Relaxed structures: Pm-3m Pd3Sn(110) on Fm-3m Co2FeGa(110)

1 cell of Pd3Sn(110) on 1 of Co2FeGa(110), with [001] along [1-10]; the film is strained by +0.1% and +0.1% in the plane and +0.1% along its normal. The learned potential PET-MAD placed the film on the substrate, for up to three pairs of terminations. DFT then relaxed up to 6 Å on each side of the interface, with the rest of the substrate held and the rest of the film rigid, and the same atoms of each slab alone.

The interface (12 Co, 6 Fe, 6 Ga, 15 Pd and 5 Sn atoms), relaxed in r2SCAN+rVV10:
44
Lattice="3.9973 0 0 0 5.653 0 0 0 38.4" pbc="T T F"
Ga 1.999 0 6.942
Co 0 1.413 6.942
Fe 1.999 2.827 6.942
Co 0 4.24 6.942
Fe 0 0 8.941
Co 1.999 1.413 8.941
Ga 0 2.827 8.941
Co 1.999 4.24 8.941
Ga 1.999 0 10.94
Co 0 1.413 10.94
Fe 1.999 2.827 10.94
Co 0 4.24 10.94
Fe 3.997 0 12.929
Ga 0 2.826 12.928
Co 1.998 1.421 12.953
Co 1.998 4.232 12.953
Ga 1.997 0 14.945
Co 3.996 1.416 14.928
Co 3.996 4.237 14.928
Fe 1.997 2.827 15
Fe 3.995 0 16.815
Ga 3.995 2.826 16.896
Co 1.995 1.348 17.037
Co 1.995 4.304 17.035
Pd 3.989 1.42 18.96
Pd 3.989 4.234 18.958
Sn 1.99 0.001 20.23
Pd 1.99 2.828 20.327
Pd 3.988 1.407 21.725
Pd 3.988 4.255 21.723
Pd 1.989 0.002 23.103
Sn 1.989 2.829 23.099
Pd 3.987 1.414 24.515
Pd 3.987 4.24 24.515
Sn 1.988 0 25.928
Pd 1.988 2.827 25.928
Pd 3.987 1.416 27.34
Pd 3.987 4.24 27.341
Pd 1.99 0.003 28.715
Sn 1.99 2.828 28.715
Pd 3.987 1.401 30.176
Pd 3.987 4.263 30.18
Pd 1.989 2.832 31.423
Sn 1.989 0.007 31.46

The slab of Fm-3m Co2FeGa(110) alone (12 Co, 6 Fe and 6 Ga atoms), relaxed in r2SCAN+rVV10:
24
Lattice="3.9973 0 0 0 5.653 0 0 0 23.04" pbc="T T F"
Ga 1.999 0 6.523
Co 0 1.413 6.523
Fe 1.999 2.827 6.523
Co 0 4.24 6.523
Fe 0 0 8.522
Co 1.999 1.413 8.522
Ga 0 2.827 8.522
Co 1.999 4.24 8.522
Ga 1.999 0 10.521
Co 0 1.413 10.521
Fe 1.999 2.827 10.521
Co 0 4.24 10.521
Fe 0 0 12.521
Co 1.999 1.418 12.521
Ga 0 2.827 12.523
Co 1.999 4.235 12.521
Ga 2 0 14.504
Co 0.001 1.418 14.54
Fe 1.999 2.827 14.527
Co 0.001 4.235 14.54
Fe 0.001 0 16.45
Co 2 1.424 16.503
Co 2 4.229 16.503
Ga 0.001 2.827 16.623

The strained slab of Pm-3m Pd3Sn(110) alone (15 Pd and 5 Sn atoms), relaxed in r2SCAN+rVV10:
20
Lattice="3.9973 0 0 0 5.653 0 0 0 25.6" pbc="T T F"
Pd 3.982 1.411 6.591
Pd 3.982 4.225 6.59
Sn 1.983 5.645 7.794
Pd 1.983 2.819 7.901
Pd 3.981 1.411 9.283
Pd 3.981 4.227 9.283
Pd 1.982 5.645 10.646
Sn 1.982 2.818 10.678
Pd 3.981 1.405 12.065
Pd 3.981 4.231 12.065
Pd 1.982 2.818 13.479
Sn 1.982 5.644 13.479
Pd 3.981 1.407 14.891
Pd 3.98 4.231 14.891
Sn 1.983 2.819 16.266
Pd 1.983 5.647 16.265
Pd 3.981 1.392 17.727
Pd 3.981 4.255 17.73
Pd 1.982 2.823 18.973
Sn 1.982 5.651 19.011

The interface (12 Co, 6 Fe, 6 Ga, 15 Pd and 5 Sn atoms), relaxed in r2SCAN+rVV10:
44
Lattice="3.9973 0 0 0 5.653 0 0 0 38.4" pbc="T T F"
Ga 1.999 0 6.946
Co 0 1.413 6.946
Fe 1.999 2.827 6.946
Co 0 4.24 6.946
Fe 0 0 8.944
Co 1.999 1.413 8.944
Ga 0 2.827 8.944
Co 1.999 4.24 8.944
Ga 1.999 0 10.943
Co 0 1.413 10.943
Fe 1.999 2.827 10.943
Co 0 4.24 10.943
Fe 3.995 0 12.944
Co 1.996 1.417 12.938
Co 1.996 4.236 12.938
Ga 3.995 2.826 12.954
Ga 1.994 0 14.901
Fe 1.994 2.826 14.924
Co 3.993 1.428 14.986
Co 3.993 4.225 14.986
Fe 3.99 0 16.907
Co 1.992 1.422 16.861
Co 1.992 4.231 16.861
Ga 3.988 2.826 17.154
Sn 1.985 0.001 19.035
Pd 1.982 2.826 18.995
Pd 3.981 1.408 20.31
Pd 3.981 4.247 20.307
Pd 1.98 5.652 21.749
Sn 1.98 2.826 21.787
Pd 3.978 1.406 23.133
Pd 3.978 4.242 23.131
Pd 1.979 2.825 24.546
Sn 1.979 5.652 24.546
Pd 3.977 1.412 25.96
Pd 3.977 4.239 25.96
Pd 1.979 0 27.369
Sn 1.98 2.825 27.36
Pd 3.979 1.405 28.725
Pd 3.979 4.249 28.727
Pd 1.981 2.827 30.108
Sn 1.981 5.65 30.263
Pd 3.98 1.409 31.43
Pd 3.981 4.235 31.435

The strained slab of Pm-3m Pd3Sn(110) alone (15 Pd and 5 Sn atoms), relaxed in r2SCAN+rVV10:
20
Lattice="3.9973 0 0 0 5.653 0 0 0 25.6" pbc="T T F"
Sn 1.95 0.001 6.609
Pd 1.95 2.827 6.603
Pd 3.949 1.407 7.859
Pd 3.949 4.248 7.858
Sn 1.951 2.826 9.328
Pd 1.95 5.652 9.332
Pd 3.949 1.413 10.709
Pd 3.949 4.237 10.708
Pd 1.95 2.824 12.122
Sn 1.95 5.651 12.122
Pd 3.949 1.411 13.536
Pd 3.949 4.238 13.536
Sn 1.952 2.825 14.936
Pd 1.951 5.652 14.944
Pd 3.95 1.404 16.301
Pd 3.95 4.248 16.302
Pd 1.953 2.826 17.684
Sn 1.953 5.649 17.839
Pd 3.952 1.408 19.006
Pd 3.953 4.234 19.011

The interface (12 Co, 6 Fe, 6 Ga, 15 Pd and 5 Sn atoms), relaxed in r2SCAN+rVV10:
44
Lattice="3.9973 0 0 0 5.653 0 0 0 38.4" pbc="T T F"
Ga 1.999 0 6.577
Co 0 1.413 6.577
Fe 1.999 2.827 6.577
Co 0 4.24 6.577
Fe 0 0 8.575
Co 1.999 1.413 8.575
Ga 0 2.827 8.575
Co 1.999 4.24 8.575
Ga 1.999 0 10.574
Co 0 1.413 10.574
Fe 1.999 2.827 10.574
Co 0 4.24 10.574
Co 1.998 1.412 12.589
Ga 3.997 2.822 12.566
Co 1.998 4.236 12.583
Fe 3.997 5.652 12.56
Co 3.996 1.4 14.579
Fe 1.998 2.818 14.583
Co 3.996 4.248 14.552
Ga 1.998 5.647 14.597
Ga 3.996 2.898 16.511
Fe 3.996 5.618 16.502
Co 1.997 1.433 16.609
Co 1.997 4.216 16.646
Pd 3.996 1.542 18.488
Sn 1.997 5.639 18.93
Pd 1.997 3.111 19.245
Pd 3.996 4.931 20.593
Pd 3.996 2.114 21.013
Pd 1.997 0.539 22.111
Sn 1.997 3.435 22.148
Pd 3.996 4.721 23.508
Pd 3.996 1.876 23.673
Sn 1.997 0.52 24.972
Pd 1.997 3.347 24.972
Pd 3.996 1.934 26.386
Pd 3.996 4.76 26.386
Pd 1.999 0.509 27.795
Sn 1.998 3.372 27.775
Pd 0.001 1.99 29.109
Pd 0 4.836 29.271
Pd 2 3.366 30.506
Sn 1.998 0.476 30.623
Pd 3.997 1.813 31.753

The strained slab of Pm-3m Pd3Sn(110) alone (15 Pd and 5 Sn atoms), relaxed in r2SCAN+rVV10:
20
Lattice="3.9973 0 0 0 5.653 0 0 0 26.88" pbc="T T F"
Pd 3.986 1.598 6.676
Sn 1.987 0.236 7.804
Pd 1.987 3.125 7.872
Pd 3.986 4.576 9.114
Pd 3.986 1.755 9.306
Pd 1.987 0.26 10.604
Sn 1.987 3.113 10.631
Pd 3.986 4.489 11.998
Pd 3.986 1.658 12.053
Sn 1.987 0.272 13.426
Pd 1.987 3.099 13.426
Pd 3.986 1.686 14.84
Pd 3.986 4.512 14.84
Pd 1.989 0.262 16.249
Sn 1.988 3.124 16.229
Pd 3.988 1.742 17.562
Pd 3.987 4.588 17.725
Pd 1.989 3.118 18.96
Sn 1.988 0.228 19.077
Pd 3.987 1.565 20.207
